Relaxed point defects in TiZr2Cr2O12 (P-1)

Each is one defect in a periodic cell, named by the atoms that it adds and removes. Nearby atoms may have rearranged, and its site needn't be the most stable one. Unless it was free, the lattice is the bulk crystal's, which may come from another functional.

One interstitial Cu atom (Cr8CuO48Ti4Zr8, net moment 1 μB), relaxed in r2SCAN with the lattice free:
69
Lattice="7.3541 2.3764 -6.3479 -2.1216 8.1664 -6.4642 3.8102 19.0845 -6.339" pbc="T T T"
O 8.763 26.035 -17.331
Cr 8.287 24.583 -16.744
Cr 5.738 26.652 -15.152
O 8.382 24.578 -15.106
O 7.822 22.162 -14.638
O 5.258 25.194 -14.565
Zr 5.07 18.381 -13.095
O 6.083 23.113 -12.988
O 3.071 25.704 -12.913
O 6.308 20.088 -12.84
Ti 8.208 15.998 -12.71
O 6.875 17.47 -12.589
Ti 4.933 21.617 -12.646
O 3.619 23.088 -12.601
O 3.836 20.103 -12.524
Zr 5.145 13.744 -12.423
O 7.093 14.478 -12.448
Zr 8.126 19.204 -12.371
O 10.074 19.923 -12.408
Zr 4.863 24.838 -12.382
O 1.905 21.12 -11.101
O 5.122 15.44 -11.007
O 4.648 17.993 -10.959
O 8.115 20.935 -10.995
O 5.932 10.592 -10.854
O 2.619 16.209 -10.933
O 7.936 12.485 -10.759
O 8.869 16.04 -10.78
O 5.607 21.7 -10.808
O 1.713 18.668 -10.495
O 4.939 13.034 -10.386
Cr 4.128 16.555 -10.362
Cr 7.422 10.923 -10.328
O 7.83 18.512 -10.321
Cu 8.351 13.513 -9.14
O 1.281 11.086 -8.778
Cr 4.991 13.029 -8.751
Cr 1.618 18.614 -8.845
O 7.482 10.804 -8.687
O 4.12 16.562 -8.727
O 3.453 7.909 -8.274
O 0.227 13.52 -8.274
O 4.467 11.592 -8.186
O 6.581 13.376 -8.244
O 1.104 17.207 -8.152
O 3.174 19.043 -8.191
O 0.939 8.666 -8.132
O 4.03 14.144 -8.069
O 7.196 8.442 -7.949
Zr 4.208 4.751 -6.793
Zr 0.969 10.4 -6.75
Zr 3.943 15.856 -6.672
O 5.225 9.501 -6.625
O -0.967 9.67 -6.616
O 1.997 15.107 -6.627
O 5.476 6.508 -6.499
O 2.214 12.112 -6.493
Ti 3.782 19.081 -6.47
Ti 4.153 7.952 -6.39
O 2.735 9.501 -6.263
O 5.986 3.893 -6.228
O 3.01 6.447 -6.135
Zr 4.001 11.192 -6.006
O 1.083 7.531 -4.753
O 3.826 4.391 -4.548
Cr 3.346 2.953 -3.951
O 0.766 5.112 -3.984
Cr 0.824 5.011 -2.347
O 0.351 3.541 -1.79
